Relaxed structures: F-43m CuCl(110) on Cc Cu2GeSe3(010)

2 cells of CuCl(110) on 1 of Cu2GeSe3(010), with [1-12] along [100]; the film is strained by +4.4% and +3.5% in the plane and −5.0% along its normal. The learned potential PET-MAD placed the film on the substrate, for up to three pairs of terminations. DFT then relaxed up to 6 Å on each side of the interface, with the rest of the substrate held and the rest of the film rigid, and the same atoms of each slab alone.

The interface (24 Cl, 40 Cu, 8 Ge and 24 Se atoms), relaxed in r2SCAN+rVV10:
96
Lattice="6.7544 0 0 2.2289 6.4211 0 0 0 57.6" pbc="T T F"
Se 4.342 0.842 7.029
Se 2.066 3.983 7.123
Ge 4.053 3.005 7.793
Cu 8.474 6.187 7.921
Cu 3.401 0.118 9.123
Cu 7.79 3.293 9.2
Se 5.524 4.112 9.231
Se 1.08 0.874 9.268
Ge 6.646 0.155 11.168
Se 4.372 0.816 11.208
Cu 4.47 3.204 11.194
Se 2.186 4.075 11.193
Cu 3.364 0 13.206
Se 1.094 0.86 13.198
Ge 7.739 3.352 13.222
Se 5.472 4.036 13.196
Cu 6.667 0.034 15.112
Se 2.169 4.075 15.14
Se 4.432 0.865 15.152
Cu 4.404 3.244 15.179
Ge 3.247 0.141 17.069
Se 0.981 0.826 17.095
Cu 7.855 3.211 17.086
Se 5.585 4.07 17.094
Cu 6.741 0 19.097
Se 4.471 0.86 19.089
Ge 4.362 3.352 19.114
Se 2.095 4.036 19.088
Cu 3.29 0.034 21.004
Se 1.054 0.865 21.043
Se 5.546 4.075 21.031
Cu 7.782 3.244 21.071
Ge 6.624 0.141 22.961
Se 4.358 0.826 22.987
Cu 4.478 3.211 22.977
Se 2.208 4.07 22.985
Cu 3.364 0.008 24.988
Se 1.097 0.863 24.982
Ge 7.742 3.358 25.009
Se 5.481 4.046 24.958
Cu 6.665 0.024 26.887
Se 4.455 0.897 26.916
Cu 4.423 3.269 26.932
Se 2.19 4.072 26.924
Cu 7.701 3.185 28.721
Ge 5.46 6.407 28.7
Se 1.007 0.819 28.869
Se 5.505 4.039 28.909
Cl 4.226 0.72 30.73
Cu 4.223 3.932 30.831
Cu 2.723 6.055 30.791
Cl 1.944 3.905 30.904
Cu 5.059 6.102 32.253
Cu 7.518 3.025 32.691
Cl 0.814 0.725 32.793
Cl 5.368 3.865 32.818
Cl 4.123 0.616 34.343
Cl 1.995 3.924 34.492
Cu 4.057 2.866 34.587
Cu 8.46 6.216 34.574
Cl 0.845 0.7 36.247
Cu 7.478 3.019 36.248
Cl 5.336 3.91 36.247
Cu 5.215 6.229 36.248
Cl 4.222 0.7 38.037
Cu 4.101 3.019 38.037
Cl 1.959 3.91 38.037
Cu 8.592 6.229 38.037
Cl 0.845 0.7 39.827
Cu 7.478 3.019 39.827
Cl 5.336 3.91 39.827
Cu 5.215 6.229 39.827
Cl 4.222 0.7 41.616
Cu 4.101 3.019 41.616
Cl 1.959 3.91 41.616
Cu 8.592 6.229 41.616
Cl 0.845 0.7 43.406
Cu 7.478 3.019 43.406
Cl 5.336 3.91 43.406
Cu 5.215 6.229 43.406
Cl 4.222 0.7 45.196
Cu 4.101 3.019 45.196
Cl 1.959 3.91 45.196
Cu 8.592 6.229 45.196
Cl 0.967 0.757 46.863
Cl 5.459 3.967 46.863
Cu 7.532 3.112 47.256
Cu 5.269 6.323 47.256
Cl 4.721 0.496 48.718
Cl 2.458 3.707 48.718
Cu 5.073 2.71 48.783
Cu 2.811 5.921 48.783
Cu 7.39 2.864 49.801
Cu 5.127 6.075 49.801
Cl 1.122 0.776 50.59
Cl 5.614 3.987 50.59

The strained slab of F-43m CuCl(110) alone (24 Cl and 24 Cu atoms), relaxed in r2SCAN+rVV10:
48
Lattice="6.7544 0 0 2.2289 6.4211 0 0 0 33.6" pbc="T T F"
Cl 4.397 0.989 6.912
Cl 2.13 4.196 6.912
Cu 3.935 3.03 7.716
Cu 8.429 6.239 7.713
Cu 3.052 0.876 8.75
Cl 0.835 1.256 8.802
Cu 7.543 4.089 8.754
Cl 5.325 4.47 8.801
Cu 4.246 3.057 10.284
Cu 8.736 6.266 10.282
Cl 4.338 0.811 10.667
Cl 2.075 4.021 10.668
Cl 0.856 0.714 12.332
Cu 7.489 3.034 12.333
Cl 5.348 3.925 12.332
Cu 5.226 6.244 12.333
Cl 4.233 0.714 14.122
Cu 4.112 3.034 14.122
Cl 1.97 3.925 14.122
Cu 8.604 6.244 14.122
Cl 0.856 0.714 15.912
Cu 7.489 3.034 15.912
Cl 5.348 3.925 15.912
Cu 5.226 6.244 15.912
Cl 4.233 0.714 17.701
Cu 4.112 3.034 17.702
Cl 1.97 3.925 17.701
Cu 8.604 6.244 17.702
Cl 0.856 0.714 19.491
Cu 7.489 3.034 19.491
Cl 5.348 3.925 19.491
Cu 5.226 6.244 19.491
Cl 4.233 0.714 21.281
Cu 4.112 3.034 21.281
Cl 1.97 3.925 21.281
Cu 8.604 6.244 21.281
Cl 0.979 0.772 22.948
Cl 5.47 3.982 22.948
Cu 7.543 3.127 23.341
Cu 5.28 6.338 23.341
Cl 4.732 0.511 24.803
Cl 2.469 3.721 24.803
Cu 5.084 2.725 24.868
Cu 2.822 5.936 24.868
Cu 7.401 2.879 25.886
Cu 5.138 6.09 25.886
Cl 1.134 0.791 26.675
Cl 5.625 4.001 26.675
